Relaxed surfaces of ScZr4N5 (I4/m)

Miller indices refer to the conventional cell with roughly a = 7.3 Å, c = 4.6 Å. A slab's termination, or an adsorbate's site, needn't be the most stable one. Unless it was free, the lattice is the bulk crystal's, which may come from another functional.

A (001) slab with OH added as an adsorbate (HN20OSc4Zr16), relaxed in RPBE with the first 20 atoms held:
42
Lattice="7.2737 0 0 0 7.2737 0 0 0 21.9093" pbc="T T F"
N 5.086 0.725 6.233
N 0.725 2.188 6.233
N 3.637 3.637 6.207
N 6.548 5.086 6.233
N 2.188 6.548 6.233
Sc 0 0 6.348
Zr 2.891 1.456 6.377
Zr 5.817 2.891 6.377
Zr 1.456 4.383 6.377
Zr 4.383 5.817 6.377
N 0 0 8.5
N 2.921 1.477 8.473
N 5.797 2.921 8.473
N 1.477 4.353 8.473
N 4.353 5.797 8.473
Zr 5.106 0.727 8.623
Zr 0.727 2.168 8.623
Sc 3.637 3.637 8.593
Zr 6.547 5.106 8.623
Zr 2.168 6.547 8.623
Sc 7.24 0.017 10.831
Zr 2.93 1.459 10.795
Zr 5.788 2.878 10.794
Zr 1.475 4.361 10.788
Zr 4.377 5.84 10.798
N 0.716 2.16 10.931
N 3.639 3.64 10.903
N 6.56 5.11 10.929
N 2.157 6.559 10.926
N 5.106 0.719 10.962
Zr 0.744 2.181 13.029
Zr 6.529 5.093 13.026
Zr 2.178 6.53 13.024
N 2.893 1.454 13.117
N 5.826 2.928 13.131
Sc 3.637 3.641 13.061
N 4.359 5.806 13.132
N 0.026 7.268 13.147
N 1.449 4.36 13.162
Zr 5.09 0.75 13.355
O 5.084 0.752 15.372
H 4.961 0.181 16.138

A (001) slab with OH added as an adsorbate (HN20OSc4Zr16), relaxed in RPBE with the first 20 atoms held:
42
Lattice="7.2737 0 0 0 7.2737 0 0 0 21.9093" pbc="T T F"
N 5.086 0.725 6.233
N 0.725 2.188 6.233
N 3.637 3.637 6.207
N 6.548 5.086 6.233
N 2.188 6.548 6.233
Sc 0 0 6.348
Zr 2.891 1.456 6.377
Zr 5.817 2.891 6.377
Zr 1.456 4.383 6.377
Zr 4.383 5.817 6.377
N 0 0 8.5
N 2.921 1.477 8.473
N 5.797 2.921 8.473
N 1.477 4.353 8.473
N 4.353 5.797 8.473
Zr 5.106 0.727 8.623
Zr 0.727 2.168 8.623
Sc 3.637 3.637 8.593
Zr 6.547 5.106 8.623
Zr 2.168 6.547 8.623
Sc 0 0 10.817
Zr 2.924 1.498 10.8
Zr 5.776 2.924 10.8
Zr 1.499 4.35 10.801
Zr 4.351 5.776 10.801
N 5.115 0.714 10.931
N 0.714 2.159 10.93
N 3.637 3.637 10.888
N 6.561 5.114 10.931
N 2.16 6.56 10.93
Zr 5.091 0.747 13.033
Zr 0.745 2.182 13.03
Zr 6.527 5.091 13.033
Zr 2.185 6.529 13.031
N 2.907 1.423 13.129
N 5.849 2.908 13.129
N 1.428 4.364 13.141
N 4.368 5.851 13.129
N 0 0 13.182
Sc 3.636 3.636 13.481
O 3.697 3.62 15.426
H 3.186 3.721 16.237

A (310) slab with OH added as an adsorbate (HN40OSc8Zr32), relaxed in RPBE with the first 40 atoms held:
82
Lattice="9.2124 0 0 2.3031 11.5007 0 0 0 21.9388" pbc="T T F"
N 0 0.004 6.225
N 4.606 0.004 6.225
N 4.606 4.595 6.25
N 9.212 4.595 6.25
N 2.303 6.892 6.214
N 6.909 6.892 6.214
N 4.606 9.207 6.247
N 9.212 9.207 6.247
N 2.303 2.306 6.277
Sc 4.606 2.305 6.348
N 6.909 2.306 6.277
Sc 9.212 2.305 6.348
Zr 2.303 0.007 6.387
Zr 6.909 0.007 6.387
Zr 2.303 4.593 6.399
Zr 6.909 4.593 6.399
Zr 4.606 6.906 6.394
Zr 9.212 6.906 6.394
Zr 2.303 9.192 6.396
Zr 6.909 9.192 6.396
N 4.606 2.296 8.489
N 9.212 2.296 8.489
N 2.303 4.596 8.54
N 6.909 4.596 8.54
N 4.606 6.926 8.491
N 9.212 6.926 8.491
N 2.303 9.211 8.494
N 6.909 9.211 8.494
N 4.606 11.473 8.503
N 9.212 11.473 8.503
Zr 4.606 0.017 8.59
Zr 9.212 0.017 8.59
Zr 2.303 2.297 8.63
Zr 6.909 2.297 8.63
Zr 4.606 4.578 8.625
Zr 9.212 4.578 8.625
Zr 2.303 6.903 8.631
Zr 6.909 6.903 8.631
Sc 4.606 9.209 8.638
Sc 9.212 9.209 8.638
Zr 4.602 2.268 10.832
Zr 9.215 2.271 10.834
Sc 2.307 4.596 10.796
Sc 6.905 4.595 10.797
Zr 4.607 6.932 10.804
Zr 9.213 6.902 10.801
Zr 2.339 9.221 10.809
Zr 6.873 9.219 10.809
Zr 4.605 11.47 10.823
Zr 9.212 11.498 10.804
N 2.303 2.317 10.943
N 6.909 2.324 10.935
N 4.606 4.594 10.949
N 9.213 4.587 10.937
N 6.907 6.877 10.95
N 4.606 9.199 10.948
N 9.212 9.201 10.913
N 2.305 6.877 10.95
N 2.304 11.499 10.951
N 6.907 11.498 10.952
Zr 2.301 2.292 13.047
Zr 6.911 2.29 13.043
Zr 4.607 4.594 13.037
Zr 9.211 4.598 13.036
Zr 2.297 6.888 13.041
Zr 6.914 6.888 13.041
Zr 9.212 9.208 13.034
N 2.301 0.002 13.137
Sc 4.613 0.003 13.085
Sc 9.206 0.002 13.084
N 2.288 9.199 13.133
N 6.925 9.198 13.133
N 4.604 2.293 13.211
N 9.212 2.294 13.213
N 2.305 4.592 13.183
N 6.906 4.591 13.182
N 4.607 6.898 13.168
N 9.212 6.91 13.217
N 9.212 11.485 13.159
Zr 4.605 9.215 13.377
O 4.606 9.194 15.401
H 4.587 9.857 16.101

A (310) slab with OH added as an adsorbate (HN40OSc8Zr32), relaxed in RPBE with the first 40 atoms held:
82
Lattice="9.2124 0 0 2.3031 11.5007 0 0 0 21.9388" pbc="T T F"
N 0 0.004 6.225
N 4.606 0.004 6.225
N 4.606 4.595 6.25
N 9.212 4.595 6.25
N 2.303 6.892 6.214
N 6.909 6.892 6.214
N 4.606 9.207 6.247
N 9.212 9.207 6.247
N 2.303 2.306 6.277
Sc 4.606 2.305 6.348
N 6.909 2.306 6.277
Sc 9.212 2.305 6.348
Zr 2.303 0.007 6.387
Zr 6.909 0.007 6.387
Zr 2.303 4.593 6.399
Zr 6.909 4.593 6.399
Zr 4.606 6.906 6.394
Zr 9.212 6.906 6.394
Zr 2.303 9.192 6.396
Zr 6.909 9.192 6.396
N 4.606 2.296 8.489
N 9.212 2.296 8.489
N 2.303 4.596 8.54
N 6.909 4.596 8.54
N 4.606 6.926 8.491
N 9.212 6.926 8.491
N 2.303 9.211 8.494
N 6.909 9.211 8.494
N 4.606 11.473 8.503
N 9.212 11.473 8.503
Zr 4.606 0.017 8.59
Zr 9.212 0.017 8.59
Zr 2.303 2.297 8.63
Zr 6.909 2.297 8.63
Zr 4.606 4.578 8.625
Zr 9.212 4.578 8.625
Zr 2.303 6.903 8.631
Zr 6.909 6.903 8.631
Sc 4.606 9.209 8.638
Sc 9.212 9.209 8.638
Zr 2.269 0.002 10.823
Zr 6.944 0.004 10.824
Zr 9.213 2.239 10.85
Zr 4.605 2.268 10.834
Sc 2.299 4.585 10.8
Sc 6.914 4.588 10.799
Zr 4.604 6.9 10.797
Zr 9.216 6.904 10.795
Zr 6.909 9.231 10.808
Zr 2.304 9.256 10.824
N 0 0.002 10.947
N 4.607 0.003 10.942
N 2.301 2.321 10.949
N 6.911 2.322 10.947
N 4.605 4.586 10.94
N 9.213 4.583 10.946
N 2.303 6.879 10.947
N 6.909 6.877 10.944
N 4.605 9.204 10.906
N 9.215 9.206 10.906
Zr 4.606 4.601 13.036
Zr 9.211 4.6 13.038
Zr 2.304 6.892 13.038
Zr 6.907 6.892 13.035
Zr 4.608 9.214 13.045
Zr 9.212 9.212 13.042
Zr 2.308 2.288 13.057
Zr 6.906 2.291 13.052
N 2.304 9.174 13.141
N 4.627 11.489 13.128
Sc 6.909 11.499 13.087
N 9.197 11.492 13.142
N 4.605 2.293 13.208
N 9.211 2.326 13.172
N 2.301 4.589 13.18
N 6.91 4.594 13.18
N 4.604 6.909 13.211
N 9.215 6.913 13.211
N 6.91 9.206 13.179
Sc 2.304 11.499 13.5
O 2.381 11.472 15.46
H 8.689 0.041 16.21
